Relaxed surfaces of TeGa20Sn5O39 (Cm)

Miller indices refer to the conventional cell with roughly a = 12.2 Å, b = 15.5 Å, c = 9.7 Å, beta = 123.4°. A slab's termination, or an adsorbate's site, needn't be the most stable one. Unless it was free, the lattice is the bulk crystal's, which may come from another functional.

A (20-1) slab (40 Ga, 78 O, 10 Sn and 2 Te atoms), relaxed in r2SCAN with the first 55 atoms held:
130
Lattice="11.2441 0 0 0.5448 11.2309 0 0 0 26.735" pbc="T T F"
O 6.937 0.184 11.095
O 0.52 6.92 11.095
O 9.622 9.166 11.143
Ga 5.024 0.514 11.286
Ga 2.891 2.754 11.277
Ga 0.757 4.993 11.286
Ga 9.866 7.219 11.275
Ga 7.689 9.504 11.275
O 2.934 0.671 11.367
O 0.812 2.898 11.367
O 9.943 5.093 11.367
O 7.762 7.395 11.409
O 5.569 9.685 11.367
O 9.833 0.797 11.63
O 7.679 3.002 11.627
O 5.492 5.232 11.632
O 3.371 7.525 11.627
O 1.272 9.783 11.63
Ga 8.846 4.139 12.546
Ga 6.663 6.347 12.528
Ga 4.563 8.635 12.546
Ga 11.006 1.917 12.557
Ga 2.448 10.9 12.557
O 5.184 0.692 13.229
O 3.086 2.94 13.216
O 0.942 5.145 13.229
O 9.883 7.138 13.187
O 7.608 9.526 13.187
O 0.95 0.905 13.548
O 9.987 3.084 13.54
O 7.785 5.279 13.52
O 5.65 7.521 13.52
O 3.565 9.826 13.54
Ga 8.796 8.38 14.04
Ga 4.214 1.891 14.209
Ga 2.093 4.118 14.209
Ga 11.173 6.327 14.213
Te 10.575 10.074 14.185
Ga 6.861 10.854 14.213
O 7.447 0.763 15.152
O 5.355 2.988 15.175
O 3.243 5.204 15.175
O 1.123 7.401 15.152
O 3.168 0.895 15.402
O 1.048 3.121 15.402
O 10.105 5.328 15.389
O 7.891 7.517 15.375
O 5.812 9.835 15.389
Ga 1.094 1.043 15.519
Ga 10.136 3.278 15.485
Ga 7.968 5.453 15.466
Ga 5.833 7.695 15.466
Ga 3.766 9.966 15.485
O 8.227 3.568 15.706
O 3.963 8.045 15.706
O 4.127 1.636 7.131
O 1.834 4.043 7.131
O 11.434 6.611 7.209
O 9.298 8.858 7.212
O 7.157 11.1 7.209
Ga 3.18 3.03 7.71
Ga 5.575 1.05 8.019
Te 5.044 4.805 7.981
Ga 1.319 5.518 8.019
Ga 10.495 7.855 8.034
Ga 8.354 10.102 8.034
O 6.798 2.142 9.099
O 2.469 6.686 9.099
O 11.631 8.96 9.13
O 9.513 11.183 9.13
O 2.378 2.265 9.309
O 4.565 0.046 9.362
O 0.268 4.558 9.362
O 9.413 6.835 9.351
O 7.283 9.071 9.351
Ga 2.527 0.267 9.515
O 0.595 0.567 9.526
Ga 0.389 2.511 9.515
O 9.716 2.812 9.497
Ga 9.546 4.764 9.538
Ga 5.221 9.304 9.538
O 3.28 9.568 9.497
O 7.667 5.104 9.632
Ga 7.411 7.061 9.562
O 5.47 7.411 9.632
Sn 8.31 1.475 10.306
Sn 6.202 3.717 10.3
Sn 4.013 6.014 10.3
Sn 1.876 8.229 10.306
Sn 10.992 10.471 10.332
O 4.764 2.431 11.01
O 2.659 4.641 11.01
O 6.093 5.804 15.7
O 10.459 1.435 15.797
O 1.94 10.377 15.797
Sn 9.021 0.073 16.482
Sn 6.843 2.263 16.473
Sn 4.724 4.501 16.492
Sn 2.592 6.726 16.473
Sn 0.51 9.006 16.482
Ga 10.487 5.716 17.239
O 10.274 7.671 17.194
Ga 8.343 7.948 17.217
O 8.16 9.89 17.194
Ga 6.217 10.198 17.239
O 5.467 0.915 17.282
Ga 3.541 1.225 17.26
O 3.331 3.174 17.294
Ga 1.395 3.478 17.26
O 1.179 5.416 17.282
O 8.477 5.939 17.425
O 6.343 8.18 17.425
O 1.538 1.466 17.473
O 10.615 3.718 17.452
O 4.228 10.423 17.452
O 8.345 1.552 17.667
O 6.221 3.786 17.675
O 4.083 6.031 17.675
O 1.955 8.26 17.667
O 11.042 10.52 17.676
Ga 0.428 0.408 18.738
Ga 9.533 2.666 18.733
Ga 7.39 4.899 18.735
Ga 5.252 7.144 18.735
Ga 3.125 9.392 18.733
O 10.707 1.638 19.55
O 8.576 3.892 19.56
O 6.45 6.145 19.553
O 4.303 8.377 19.56
O 2.155 10.615 19.55

A (010) slab (40 Ga, 78 O, 10 Sn and 2 Te atoms), relaxed in r2SCAN:
130
Lattice="9.7076 0 0 -3.0293 10.1432 0 0 0 28.3794" pbc="T T F"
O 8.865 1.51 6.934
O 2.125 4.636 6.937
O 6.767 3.284 7.037
O -2.016 8.383 7.07
O 3.853 1.203 7.201
O 4.745 5.761 7.162
O 2.795 8.916 7.186
O -0.031 6.688 7.272
Sn -2.973 10.006 7.302
Ga 0.478 4.947 7.416
Ga 5.283 2.207 7.525
Ga 6.244 4.932 7.614
Ga 1.457 7.802 7.597
Ga 8.074 2.378 8.422
O -0.724 4.084 8.487
Sn 3.406 5.131 8.462
Ga 3.158 0.445 8.681
Ga -1.324 7.542 8.672
Ga 3.587 9.573 8.67
O 1.291 0.593 8.763
O 6.428 1.327 8.761
O 4.804 3.515 8.8
O 7.129 6.026 8.803
O 5.445 9.453 8.781
O 2.199 6.727 8.945
O 0.364 8.73 8.861
O 8.744 1.816 10.19
Te 1.944 3.446 10.151
Ga -0.192 4.737 10.247
Sn 0.006 0.018 10.319
O 3.905 1.085 10.286
O 4.522 5.765 10.287
O -0.268 6.577 10.317
O -2.062 8.378 10.27
O 2.904 9.032 10.312
Ga 5.291 2.499 10.445
Ga 6.336 5.481 10.407
Ga 1.475 7.695 10.447
O 6.866 3.667 10.454
Ga 3.122 0.38 11.81
O 1.268 0.616 11.841
O 6.28 1.471 11.846
Ga 7.889 2.649 11.823
Ga -1.27 7.54 11.834
O 0.433 8.677 11.838
O 5.449 9.569 11.844
Ga 3.605 9.773 11.83
O -0.621 4.132 11.939
Sn 3.357 5.092 11.857
O 7.045 6.192 11.93
O 2.223 6.791 11.935
O 4.518 3.376 11.955
Sn -0.001 0.032 13.406
O 3.776 1.075 13.379
O 8.672 1.784 13.364
Ga 0.262 4.749 13.428
O 4.56 5.73 13.428
O -0.165 6.575 13.43
O -1.983 8.433 13.379
O 2.912 9.108 13.394
Ga 5.168 2.45 13.492
O 6.816 3.606 13.501
O 2.098 4.473 13.461
Ga 6.4 5.426 13.467
Ga 1.516 7.736 13.473
Ga 3.061 0.355 14.913
O 6.204 1.503 14.949
Ga 7.885 2.664 14.907
Ga -1.2 7.522 14.887
O 0.447 8.678 14.879
O 5.437 9.545 14.918
O 1.221 0.658 14.952
O 4.385 3.361 15.001
O -0.428 4.036 14.985
Sn 3.339 5.104 14.973
O 7.115 6.146 15.001
O 2.304 6.856 15.015
Ga 3.602 9.821 14.951
O 3.706 1.12 16.449
O 8.592 1.719 16.445
O -1.85 8.448 16.424
O 2.718 9.204 16.44
Sn 0.018 0.021 16.523
Ga 5.099 2.468 16.546
O 6.801 3.605 16.541
O 2.11 4.498 16.536
Ga 0.266 4.701 16.549
O 4.607 5.688 16.538
O -0.088 6.543 16.534
Ga 6.461 5.451 16.57
Ga 1.52 7.721 16.556
Ga 7.844 2.624 17.932
Ga -1.078 7.57 17.935
O 0.497 8.738 17.925
Ga 2.997 0.409 17.972
O 1.183 0.693 18.092
O 6.1 1.506 18.062
O 4.307 3.307 18.11
O -0.436 3.961 18.067
Sn 3.345 5.089 18.06
O 7.244 6.157 18.094
Ga 3.147 9.809 18.132
O 2.375 6.888 18.189
Te 5.283 8.517 18.228
O 8.568 1.655 19.434
O 6.733 3.659 19.519
O 3.79 0.955 19.576
O 2.105 4.381 19.598
O 4.631 5.665 19.617
O 0.059 6.399 19.618
O -1.565 8.586 19.58
Ga 5.044 2.47 19.707
Ga 0.248 4.502 19.71
Ga 6.497 5.517 19.698
Sn 0.067 0.059 19.918
O 2.615 9.156 19.892
Ga 1.706 7.449 19.958
Ga 7.826 2.73 20.783
Ga -0.124 10.004 20.766
Ga -1.085 7.278 20.854
Ga 3.817 10.019 20.963
O 6.338 1.616 21.107
Sn 3.395 4.935 21.078
O 1.406 0.69 21.218
O -0.544 3.845 21.194
O 7.192 6.275 21.178
O 4.353 3.311 21.31
O 0.399 8.356 21.343
O 2.497 6.582 21.446
O 5.464 9.708 21.443

A (001) slab (40 Ga, 78 O, 10 Sn and 2 Te atoms), relaxed in r2SCAN with the first 59 atoms held:
130
Lattice="9.85 0 0 -2.3635 9.5623 0 0 0 29.9655" pbc="T T F"
O 2.991 3.82 11.612
O 7.883 0.002 11.695
O 5.456 1.902 11.656
O 0.537 5.753 11.656
O -1.89 7.653 11.695
O 0.525 0.671 12.79
O 7.952 2.59 12.808
O 0.607 8.341 12.808
O 5.455 4.398 12.943
O 2.961 6.351 12.943
Ga 2.531 3.232 13.303
Ga 4.968 1.308 13.362
Ga 0.078 5.137 13.362
Ga 7.483 7.04 13.394
Ga 5.038 8.954 13.394
O 3.145 1.505 13.467
O 0.707 3.414 13.467
O 8.102 5.32 13.549
O 3.22 9.142 13.549
O 5.662 7.232 13.645
Ga 9.376 1.906 13.895
Ga -0.4 9.56 13.895
Ga 6.951 3.788 13.966
Ga 4.463 5.7 14.021
Ga 2.01 7.657 13.966
O 8.224 0.418 14.718
O 5.824 2.295 14.702
O 3.302 4.217 14.714
O 0.831 6.204 14.702
O -1.567 8.084 14.718
O 0.877 1.12 15.248
O 8.273 3.034 15.342
O 0.96 8.759 15.342
O 5.822 4.943 15.404
O 3.402 6.839 15.404
Ga 7.127 1.54 16.11
Ga 4.704 3.449 16.098
Ga 2.219 5.395 16.098
Ga -0.215 7.288 16.11
Ga 7.205 9.203 16.11
O 3.584 1.903 16.227
O 0.987 3.936 16.227
Ga 1.766 2.256 16.373
O 5.962 0.022 16.523
O -1.409 5.793 16.523
O 6.029 7.701 16.553
Ga 4.138 0.215 16.693
Ga -0.784 4.069 16.693
Ga 6.636 5.981 16.735
Ga 4.214 7.877 16.735
O 8.597 0.888 17.226
O 6.082 2.733 17.246
O 3.608 4.608 17.248
O 1.194 6.56 17.246
O -1.201 8.559 17.226
O 8.542 3.475 18.376
O 6.125 5.341 18.398
O 3.715 7.227 18.398
O 1.324 9.127 18.376
O 8.672 1.044 7.307
O 6.193 2.895 7.345
O 3.756 4.797 7.282
O 1.324 6.707 7.345
O -1.067 8.669 7.307
O 6.733 5.956 7.69
O 4.167 7.966 7.69
Ga 4.798 6.128 7.843
O 4.102 0.23 8.003
O 1.678 2.143 8.012
O -0.761 4.037 8.003
Ga 2.221 0.333 8.23
Ga -0.21 2.236 8.23
Ga 7.193 4.132 8.176
Ga 7.838 7.456 8.238
Ga 2.285 7.974 8.176
Ga 5.358 9.398 8.238
Ga 5.289 1.712 8.369
Ga 2.854 3.645 8.354
Ga 0.393 5.545 8.369
O 6.663 8.511 9.276
O 6.567 0.779 9.362
O 4.13 2.77 9.378
O 1.698 4.674 9.378
O -0.82 6.562 9.362
O 9.283 1.758 10.093
O 6.88 3.626 10.06
O 1.87 7.549 10.06
O -0.521 9.434 10.093
Te 5.04 6.437 10.418
Sn 7.406 1.868 10.955
Sn 4.983 3.771 11.014
Sn 2.465 5.742 11.014
Sn 0.036 7.638 10.955
Sn 7.459 9.528 10.952
Te 1.851 2.365 18.799
Sn 9.07 1.568 19.133
Sn 6.631 3.463 19.093
Sn 4.193 5.355 19.089
Sn 1.771 7.269 19.093
Sn -0.655 9.181 19.133
O 7.2 1.667 19.972
O 4.76 3.566 19.98
O 2.32 5.477 19.98
O -0.11 7.389 19.972
O 7.27 9.286 19.971
O 7.483 4.523 20.689
O 5.051 6.451 20.653
O 2.595 8.349 20.689
O 2.464 0.583 20.915
O -0.025 2.531 20.915
Ga 6.312 5.563 21.689
Ga 3.886 7.462 21.689
Ga 8.699 3.664 21.817
Ga 1.469 9.324 21.817
Ga 6.861 1.225 21.871
Ga 1.311 1.674 21.907
Ga 4.418 3.125 21.881
Ga 1.974 5.039 21.881
Ga -0.457 6.954 21.871
Ga 6.929 8.85 21.851
O 4.973 1.311 22.098
O 2.517 3.214 22.122
O 0.079 5.143 22.098
O 7.499 7.047 22.062
O 5.041 8.971 22.062
O 5.37 4.401 22.702
O 2.984 6.269 22.702
O 0.363 0.464 22.846
O 7.715 2.5 22.791
O 0.576 8.09 22.791

A (110) slab (40 Ga, 78 O, 10 Sn and 2 Te atoms), relaxed in r2SCAN with the first 64 atoms held:
130
Lattice="9.7076 0 0 3.3392 9.2668 0 0 0 30.9445" pbc="T T F"
O 9.31 8.664 11.42
Ga 6.663 1.077 11.66
O 8.502 0.945 11.848
O 6.22 4.695 11.802
Ga 5.126 6.536 11.846
O 4.399 8.327 11.936
Sn 9.723 2.583 12.18
O 10.955 4.221 12.507
O 8.613 6.13 12.491
Ga 7.892 7.926 12.549
O 3.508 0.464 12.599
Ga 3.095 4.074 12.765
O 3.716 5.789 12.988
O 5.954 1.987 13.078
Ga 6.631 3.681 13.328
O 8.472 3.498 13.525
O 6.138 7.326 13.466
Ga 5.126 9.127 13.54
O 1.066 1.634 13.648
Sn 9.751 5.148 13.886
Ga 4.558 1.252 14.235
O 10.923 6.853 14.189
O 8.613 8.698 14.17
O 3.497 3.02 14.258
Ga 3.038 6.685 14.446
O 5.7 4.606 14.611
O 3.716 8.38 14.683
Ga 6.285 6.328 14.992
O 2.881 0.638 15.209
Ga 1.853 2.414 15.245
O 10.949 4.224 15.315
Sn 9.751 7.814 15.629
O 5.344 2.08 15.817
O 7.616 0.183 15.926
Ga 4.542 3.833 15.925
O 3.529 5.689 15.97
Ga 9.463 0.005 16.164
Te 8.297 5.553 16.178
O 10.159 1.695 16.413
O 5.7 7.367 16.417
Ga 6.631 8.914 16.749
O 2.937 3.223 16.932
Ga 1.915 5.036 16.967
O 10.949 6.876 17.049
O 8.472 8.807 16.997
Sn 6.384 1.139 17.296
O 5.373 4.699 17.483
O 7.648 2.751 17.63
Ga 4.542 6.474 17.652
O 3.497 8.327 17.728
Ga 9.495 2.593 17.868
O 2.615 0.555 18.202
O 10.239 4.26 18.154
Ga 3.323 2.219 18.466
O 2.937 5.796 18.615
O 5.163 2.099 18.663
Ga 11.56 7.666 18.679
O 7.434 0.175 18.754
Sn 6.389 3.727 18.969
O 5.344 7.275 19.215
O 7.648 5.345 19.327
Ga 4.558 9.056 19.339
O 9.877 1.605 19.405
Ga 9.495 5.191 19.567
Te 2.679 2.135 5.42
Sn 3.22 3.771 7.289
O 11.916 7.777 7.348
O 4.373 5.533 7.356
O 6.819 1.726 7.521
Ga 7.741 0.054 7.763
O 9.156 3.599 7.842
O 6.891 7.189 7.859
Ga 6.085 5.645 8.006
O 2.079 4.914 8.61
O 9.464 8.81 8.612
Ga 5.342 1.299 8.691
O 4.46 3.018 8.664
Sn 3.218 6.701 8.694
Ga 7.897 2.717 8.814
Ga 10.011 4.56 9.035
O 8.725 0.983 9.075
O 4.55 8.272 9.134
O 6.797 4.482 9.2
Ga 6.416 8.148 9.3
O 3.752 0.574 9.578
O 9.247 6.078 9.733
Ga 9.959 7.715 9.993
O 4.478 5.734 10.148
O 6.283 2.141 10.201
Ga 5.177 3.892 10.233
O 11.804 7.588 10.205
Sn 3.361 9.247 10.477
O 8.905 3.67 10.605
O 1.267 1.639 10.826
Ga 7.862 5.37 10.859
O 6.836 7.164 10.902
Ga 3.094 1.458 11.057
O 3.77 3.155 11.337
O 10.208 6.866 19.751
O 2.636 3.129 19.915
Ga 3.283 4.836 20.216
Ga 8.311 0.965 20.266
O 5.137 4.663 20.324
O 12.625 8.424 20.326
O 7.084 2.612 20.617
Sn 6.356 6.292 20.681
O 7.749 7.863 20.901
O 1.998 0.554 21.029
O 9.739 4.185 21.054
Ga 9.589 7.774 21.21
Ga 1.397 2.345 21.256
O 7.01 0.155 21.594
O 2.68 5.818 21.658
O 9.276 1.777 21.885
Ga 5.977 1.76 21.969
Ga 3.38 7.523 21.963
O 7.24 5.196 22.15
O 5.243 7.346 22.052
O 4.312 1.355 22.326
Ga 8.298 3.544 22.307
Sn 6.671 8.907 22.297
Ga 10.791 4.929 22.578
O 9.958 6.688 22.625
O 1.936 3.33 22.682
Ga 8.338 0.696 23.085
O 7.209 2.186 23.326
Ga 8.281 6.193 23.384
O 12.52 8.459 23.419
O 9.163 4.543 23.711
O 7.527 7.819 23.746
